Relaxed structures from a DFT study of trisilylamine adsorbed on bare Ge(100), with buckled dimers (p(2×2))

They can include metastable forms and reference structures, such as a clean host or a free molecule. Learned potentials proposed many of the starting structures, and made any amorphous part.

A slab (Ge56H25NSi3), relaxed in r2SCAN+rVV10 with the first 32 atoms held:
85
Lattice="11.3135 0 0 0 11.3135 0 0 0 31" pbc="T T F"
H 3.683 0.842 5.007
H 9.322 0.855 5
H 4.815 1.974 5.007
H 10.459 1.992 5
H 0.855 3.665 5
H 6.498 3.683 5.007
H 1.992 4.802 5
H 7.63 4.815 5.007
H 3.665 6.511 5
H 9.34 6.498 5.007
H 4.802 7.649 5
H 10.472 7.63 5.007
H 0.842 9.34 5.007
H 6.511 9.322 5
H 1.974 10.472 5.007
H 7.649 10.459 5
Ge 2.828 0 5.938
Ge 8.485 0 5.938
Ge 0 2.828 5.938
Ge 5.657 2.828 5.938
Ge 2.828 5.657 5.938
Ge 8.485 5.657 5.938
Ge 0 8.485 5.938
Ge 5.657 8.485 5.938
Ge 1.414 1.414 7.353
Ge 7.071 1.414 7.353
Ge 4.243 4.243 7.353
Ge 9.899 4.243 7.353
Ge 1.414 7.071 7.353
Ge 7.071 7.071 7.353
Ge 4.243 9.899 7.353
Ge 9.899 9.899 7.353
Ge 11.301 0.012 8.756
Ge 8.521 2.794 8.756
Ge 2.787 2.872 8.761
Ge 0.008 5.652 8.761
Ge 5.65 5.664 8.764
Ge 2.883 8.434 8.757
Ge 8.438 8.528 8.762
Ge 5.662 11.299 8.76
Ge 4.226 1.434 10.083
Ge 7.092 4.224 10.095
Ge 9.865 7.082 10.086
Ge 1.441 9.874 10.059
Ge 9.908 1.402 10.246
Ge 1.403 4.276 10.26
Ge 4.272 7.049 10.274
Ge 7.035 9.908 10.266
Ge 0.007 8.486 11.437
Ge 5.645 2.831 11.47
Ge 8.462 5.678 11.49
Ge 2.819 11.308 11.457
Ge 8.456 0.019 11.694
Ge 11.293 2.853 11.688
Ge 2.845 5.656 11.737
Ge 5.658 8.473 11.757
Ge 1.538 1.472 13.006
Ge 1.445 7.238 13.043
Ge 9.861 9.774 12.988
Ge 7.095 1.574 13.064
Ge 4.256 4.083 13.056
Ge 9.743 4.218 13.051
Ge 7.224 7.071 13.105
Ge 4.078 9.88 13.068
Ge 4.946 0.707 13.837
Ge 10.626 6.358 13.811
Ge 0.641 10.678 13.8
Ge 6.321 4.983 14.124
Ge 3.219 2.387 14.619
Ge 8.985 8.087 14.611
Ge 2.311 8.993 14.641
Ge 8.107 3.222 14.686
H 4.475 7.293 14.788
H 3.006 5.485 15.6
Si 4.122 6.402 15.91
H 5.542 2.736 16.184
N 5.626 5.434 16.174
H 6.582 7.859 16.453
H 8.171 5.971 16.705
Si 6.823 6.502 16.984
Si 5.492 3.897 17.09
H 3.88 7.142 17.171
H 4.219 3.946 17.85
H 6.641 3.862 18.026
H 6.541 6.485 18.441

A slab (Ge56H25NSi3), relaxed in r2SCAN+rVV10 with the first 32 atoms held:
85
Lattice="11.3135 0 0 0 11.3135 0 0 0 31" pbc="T T F"
H 3.683 0.842 5.007
H 9.322 0.855 5
H 4.815 1.974 5.007
H 10.459 1.992 5
H 0.855 3.665 5
H 6.498 3.683 5.007
H 1.992 4.802 5
H 7.63 4.815 5.007
H 3.665 6.511 5
H 9.34 6.498 5.007
H 4.802 7.649 5
H 10.472 7.63 5.007
H 0.842 9.34 5.007
H 6.511 9.322 5
H 1.974 10.472 5.007
H 7.649 10.459 5
Ge 2.828 0 5.938
Ge 8.485 0 5.938
Ge 0 2.828 5.938
Ge 5.657 2.828 5.938
Ge 2.828 5.657 5.938
Ge 8.485 5.657 5.938
Ge 0 8.485 5.938
Ge 5.657 8.485 5.938
Ge 1.414 1.414 7.353
Ge 7.071 1.414 7.353
Ge 4.243 4.243 7.353
Ge 9.899 4.243 7.353
Ge 1.414 7.071 7.353
Ge 7.071 7.071 7.353
Ge 4.243 9.899 7.353
Ge 9.899 9.899 7.353
Ge 11.306 0.008 8.762
Ge 8.529 2.785 8.761
Ge 2.782 2.871 8.761
Ge 0.007 5.641 8.757
Ge 5.647 5.671 8.758
Ge 2.873 8.442 8.759
Ge 8.442 8.527 8.763
Ge 5.669 11.306 8.759
Ge 4.226 1.438 10.078
Ge 7.096 4.233 10.076
Ge 9.88 7.082 10.079
Ge 1.442 9.879 10.082
Ge 9.916 1.39 10.264
Ge 1.385 4.26 10.263
Ge 4.263 7.052 10.263
Ge 7.052 9.925 10.264
Ge 11.307 8.479 11.447
Ge 2.832 0.015 11.465
Ge 5.652 2.852 11.453
Ge 8.481 5.66 11.481
Ge 8.483 0.003 11.731
Ge 11.304 2.822 11.725
Ge 2.812 5.665 11.711
Ge 5.649 8.502 11.718
Ge 1.571 1.429 13.037
Ge 7.069 1.581 13.036
Ge 4.187 4.097 13.047
Ge 9.894 9.724 13.019
Ge 9.736 4.201 13.073
Ge 7.217 7.126 13.063
Ge 1.436 7.23 13.05
Ge 4.073 9.865 13.067
Ge 4.933 0.702 13.829
Ge 6.308 5.002 13.834
Ge 10.617 6.342 13.831
Ge 0.679 10.629 13.956
H 9.679 1.132 14.619
Ge 3.251 2.389 14.66
Ge 7.977 3.299 14.652
Ge 8.952 8.048 14.655
Ge 2.409 8.888 14.707
H 7.497 10.76 15.299
H 0.159 11.179 15.663
Si 10.346 0.929 15.915
H 11.122 2.1 16.379
Si 7.626 11.164 16.72
H 6.719 0.999 16.978
N 9.289 0.257 17.077
H 7.248 10.043 17.614
Si 9.918 11.135 18.647
H 11.268 0.428 18.757
H 10.021 9.664 18.788
H 9.031 0.35 19.71

A slab (Ge56H25NSi3), relaxed in r2SCAN+rVV10 with the first 32 atoms held:
85
Lattice="11.3135 0 0 0 11.3135 0 0 0 31" pbc="T T F"
H 3.683 0.842 5.007
H 9.322 0.855 5
H 4.815 1.974 5.007
H 10.459 1.992 5
H 0.855 3.665 5
H 6.498 3.683 5.007
H 1.992 4.802 5
H 7.63 4.815 5.007
H 3.665 6.511 5
H 9.34 6.498 5.007
H 4.802 7.649 5
H 10.472 7.63 5.007
H 0.842 9.34 5.007
H 6.511 9.322 5
H 1.974 10.472 5.007
H 7.649 10.459 5
Ge 2.828 0 5.938
Ge 8.485 0 5.938
Ge 0 2.828 5.938
Ge 5.657 2.828 5.938
Ge 2.828 5.657 5.938
Ge 8.485 5.657 5.938
Ge 0 8.485 5.938
Ge 5.657 8.485 5.938
Ge 1.414 1.414 7.353
Ge 7.071 1.414 7.353
Ge 4.243 4.243 7.353
Ge 9.899 4.243 7.353
Ge 1.414 7.071 7.353
Ge 7.071 7.071 7.353
Ge 4.243 9.899 7.353
Ge 9.899 9.899 7.353
Ge 11.306 0.007 8.762
Ge 8.528 2.783 8.76
Ge 2.783 2.873 8.759
Ge 0.007 5.648 8.759
Ge 5.647 5.668 8.76
Ge 2.87 8.441 8.761
Ge 8.441 8.528 8.762
Ge 5.671 11.304 8.757
Ge 4.23 1.438 10.069
Ge 7.095 4.226 10.078
Ge 9.882 7.094 10.083
Ge 1.438 9.877 10.087
Ge 9.917 1.39 10.264
Ge 1.39 4.266 10.262
Ge 4.26 7.05 10.264
Ge 7.049 9.919 10.265
Ge 2.84 0.013 11.452
Ge 5.65 2.843 11.458
Ge 8.486 5.658 11.469
Ge 11.298 8.495 11.473
Ge 11.31 2.828 11.716
Ge 2.814 5.667 11.724
Ge 5.646 8.492 11.722
Ge 8.481 11.311 11.726
Ge 1.582 1.436 13.012
Ge 7.077 1.565 13.038
Ge 4.192 4.09 13.06
Ge 9.747 4.209 13.061
Ge 7.214 7.101 13.055
Ge 1.432 7.236 13.064
Ge 9.865 9.739 13.057
Ge 4.072 9.867 13.065
Ge 4.943 0.695 13.838
Ge 6.331 4.966 13.842
Ge 10.611 6.35 13.843
Ge 0.662 10.661 13.93
Ge 8.022 3.264 14.633
Ge 3.243 2.378 14.658
Ge 8.917 8.037 14.666
Ge 2.385 8.921 14.696
H 0.275 0.122 15.578
H 7.867 11.299 15.683
H 10.781 3.271 16.46
H 10.59 9.748 17.003
Si 11.057 11.15 17.001
Si 8.135 0.368 17.095
N 9.778 0.932 17.307
H 7.202 1.436 17.517
Si 10.184 2.603 17.645
H 0.927 0.075 17.855
H 7.943 10.474 17.936
H 8.971 3.318 18.091
H 11.205 2.604 18.724

A slab (Ge56H25NSi3), relaxed in r2SCAN+rVV10 with the first 32 atoms held:
85
Lattice="11.3135 0 0 0 11.3135 0 0 0 31" pbc="T T F"
H 3.683 0.842 5.007
H 9.322 0.855 5
H 4.815 1.974 5.007
H 10.459 1.992 5
H 0.855 3.665 5
H 6.498 3.683 5.007
H 1.992 4.802 5
H 7.63 4.815 5.007
H 3.665 6.511 5
H 9.34 6.498 5.007
H 4.802 7.649 5
H 10.472 7.63 5.007
H 0.842 9.34 5.007
H 6.511 9.322 5
H 1.974 10.472 5.007
H 7.649 10.459 5
Ge 2.828 0 5.938
Ge 8.485 0 5.938
Ge 0 2.828 5.938
Ge 5.657 2.828 5.938
Ge 2.828 5.657 5.938
Ge 8.485 5.657 5.938
Ge 0 8.485 5.938
Ge 5.657 8.485 5.938
Ge 1.414 1.414 7.353
Ge 7.071 1.414 7.353
Ge 4.243 4.243 7.353
Ge 9.899 4.243 7.353
Ge 1.414 7.071 7.353
Ge 7.071 7.071 7.353
Ge 4.243 9.899 7.353
Ge 9.899 9.899 7.353
Ge 11.306 0.006 8.763
Ge 8.515 2.798 8.752
Ge 2.791 2.866 8.76
Ge 0.015 5.646 8.763
Ge 5.638 5.676 8.76
Ge 2.878 8.435 8.759
Ge 8.447 8.523 8.761
Ge 5.67 11.298 8.761
Ge 4.237 1.437 10.082
Ge 7.083 4.233 10.074
Ge 9.876 7.082 10.088
Ge 1.443 9.872 10.08
Ge 9.905 1.405 10.243
Ge 1.415 4.274 10.264
Ge 4.259 7.055 10.281
Ge 7.039 9.897 10.266
Ge 2.834 0.005 11.459
Ge 5.604 2.896 11.456
Ge 8.419 5.708 11.46
Ge 11.311 8.485 11.468
Ge 0.007 2.819 11.687
Ge 8.49 11.306 11.692
Ge 2.857 5.63 11.753
Ge 5.682 8.456 11.757
Ge 1.56 1.44 13.042
Ge 6.99 1.495 12.985
Ge 9.827 4.322 12.986
Ge 4.342 4.179 13.117
Ge 7.13 6.966 13.119
Ge 1.47 7.23 13.059
Ge 9.861 9.751 13.06
Ge 4.086 9.853 13.056
Ge 4.844 0.712 13.846
Ge 10.608 6.472 13.836
Ge 0.704 10.606 13.829
Ge 7.734 3.59 14.096
H 10.068 1.496 14.473
Ge 3.229 2.464 14.62
Ge 8.848 8.064 14.628
Ge 5.975 5.332 14.664
Ge 2.389 8.93 14.67
H 8.267 0.233 15.587
Si 9.296 1.288 15.713
N 8.458 2.834 16.069
H 10.907 3.835 16.128
H 5.89 2.155 16.289
H 9.043 5.398 16.491
Si 9.582 4.048 16.756
H 10.205 0.992 16.85
Si 7.019 2.622 17.119
H 6.746 3.914 17.78
H 7.383 1.595 18.128
H 9.663 3.787 18.214

A slab (Ge56H25NSi3), relaxed in r2SCAN+rVV10 with the first 32 atoms held:
85
Lattice="11.3135 0 0 0 11.3135 0 0 0 31" pbc="T T F"
H 3.683 0.842 5.007
H 9.322 0.855 5
H 4.815 1.974 5.007
H 10.459 1.992 5
H 0.855 3.665 5
H 6.498 3.683 5.007
H 1.992 4.802 5
H 7.63 4.815 5.007
H 3.665 6.511 5
H 9.34 6.498 5.007
H 4.802 7.649 5
H 10.472 7.63 5.007
H 0.842 9.34 5.007
H 6.511 9.322 5
H 1.974 10.472 5.007
H 7.649 10.459 5
Ge 2.828 0 5.938
Ge 8.485 0 5.938
Ge 0 2.828 5.938
Ge 5.657 2.828 5.938
Ge 2.828 5.657 5.938
Ge 8.485 5.657 5.938
Ge 0 8.485 5.938
Ge 5.657 8.485 5.938
Ge 1.414 1.414 7.353
Ge 7.071 1.414 7.353
Ge 4.243 4.243 7.353
Ge 9.899 4.243 7.353
Ge 1.414 7.071 7.353
Ge 7.071 7.071 7.353
Ge 4.243 9.899 7.353
Ge 9.899 9.899 7.353
Ge 11.297 0.02 8.756
Ge 8.528 2.786 8.765
Ge 2.791 2.865 8.761
Ge 0.013 5.64 8.758
Ge 5.653 5.66 8.763
Ge 2.862 8.45 8.757
Ge 8.446 8.522 8.759
Ge 5.672 11.303 8.758
Ge 4.234 1.431 10.082
Ge 7.097 4.219 10.098
Ge 9.888 7.086 10.075
Ge 1.43 9.898 10.07
Ge 4.253 7.049 10.247
Ge 9.917 1.399 10.275
Ge 1.383 4.244 10.263
Ge 7.066 9.929 10.26
Ge 2.799 0.042 11.447
Ge 11.273 8.534 11.426
Ge 5.64 2.835 11.479
Ge 8.488 5.676 11.474
Ge 8.492 0.001 11.743
Ge 2.826 5.643 11.699
Ge 5.663 8.476 11.687
Ge 0 2.822 11.753
Ge 1.331 7.166 12.947
Ge 7.224 7.108 13.034
Ge 4.138 9.931 12.975
Ge 1.556 1.391 13.069
Ge 7.105 1.585 13.074
Ge 4.204 4.087 13.054
Ge 9.712 4.195 13.084
Ge 9.915 9.756 13.056
Ge 4.96 0.739 13.845
Ge 10.514 6.364 13.845
Ge 6.291 5.026 13.946
Ge 0.487 10.816 14.235
Ge 2.248 9.026 14.268
Ge 3.248 2.382 14.652
Ge 8.018 3.276 14.723
Ge 8.882 8.098 14.655
H 1.595 4.778 15.225
H 5.674 5.821 15.583
H 0.166 11.136 15.71
Si 3.087 8.264 16.372
Si 1.766 5.558 16.474
N 3.23 6.513 16.482
H 0.634 6.52 16.588
H 4.469 8.79 16.557
Si 4.751 5.795 16.819
H 4.588 4.369 17.17
H 2.235 8.747 17.491
H 1.76 4.631 17.63
H 5.531 6.553 17.822

A slab (Ge56H25NSi3), relaxed in r2SCAN+rVV10 with the first 32 atoms held:
85
Lattice="11.3135 0 0 0 11.3135 0 0 0 31" pbc="T T F"
H 3.683 0.842 5.007
H 9.322 0.855 5
H 4.815 1.974 5.007
H 10.459 1.992 5
H 0.855 3.665 5
H 6.498 3.683 5.007
H 1.992 4.802 5
H 7.63 4.815 5.007
H 3.665 6.511 5
H 9.34 6.498 5.007
H 4.802 7.649 5
H 10.472 7.63 5.007
H 0.842 9.34 5.007
H 6.511 9.322 5
H 1.974 10.472 5.007
H 7.649 10.459 5
Ge 2.828 0 5.938
Ge 8.485 0 5.938
Ge 0 2.828 5.938
Ge 5.657 2.828 5.938
Ge 2.828 5.657 5.938
Ge 8.485 5.657 5.938
Ge 0 8.485 5.938
Ge 5.657 8.485 5.938
Ge 1.414 1.414 7.353
Ge 7.071 1.414 7.353
Ge 4.243 4.243 7.353
Ge 9.899 4.243 7.353
Ge 1.414 7.071 7.353
Ge 7.071 7.071 7.353
Ge 4.243 9.899 7.353
Ge 9.899 9.899 7.353
Ge 11.297 0.016 8.76
Ge 8.526 2.785 8.764
Ge 2.791 2.867 8.762
Ge 0.014 5.642 8.753
Ge 5.652 5.661 8.763
Ge 2.861 8.45 8.757
Ge 8.444 8.525 8.76
Ge 5.669 11.307 8.759
Ge 4.232 1.435 10.086
Ge 7.093 4.218 10.095
Ge 9.89 7.084 10.069
Ge 1.428 9.887 10.079
Ge 4.254 7.055 10.248
Ge 9.913 1.397 10.273
Ge 1.384 4.251 10.259
Ge 7.06 9.932 10.26
Ge 2.802 0.036 11.445
Ge 11.267 8.519 11.44
Ge 5.638 2.844 11.489
Ge 8.492 5.672 11.457
Ge 8.482 0.003 11.744
Ge 11.311 2.829 11.737
Ge 2.827 5.65 11.7
Ge 5.663 8.481 11.694
Ge 1.549 1.4 13.043
Ge 7.232 7.097 13.016
Ge 1.347 7.165 12.979
Ge 4.152 9.951 12.994
Ge 7.108 1.596 13.083
Ge 4.195 4.098 13.067
Ge 9.719 4.204 13.071
Ge 9.902 9.756 13.054
Ge 4.953 0.772 13.857
Ge 6.295 5.026 13.946
Ge 10.535 6.357 13.855
Ge 0.469 10.839 14.206
Ge 2.237 9.066 14.253
Ge 3.213 2.396 14.649
Ge 8.887 8.081 14.646
Ge 8.036 3.287 14.722
H 5.713 5.717 15.676
H 0.158 11.158 15.683
H 5.732 8.156 15.794
H 1.74 5.129 16.126
Si 5.295 6.94 16.513
Si 2.68 8.433 16.494
N 3.591 6.948 16.686
Si 2.739 5.5 17.161
H 1.373 8.191 17.164
H 3.395 9.534 17.198
H 3.758 4.434 17.304
H 6.031 6.745 17.784
H 2.033 5.706 18.448
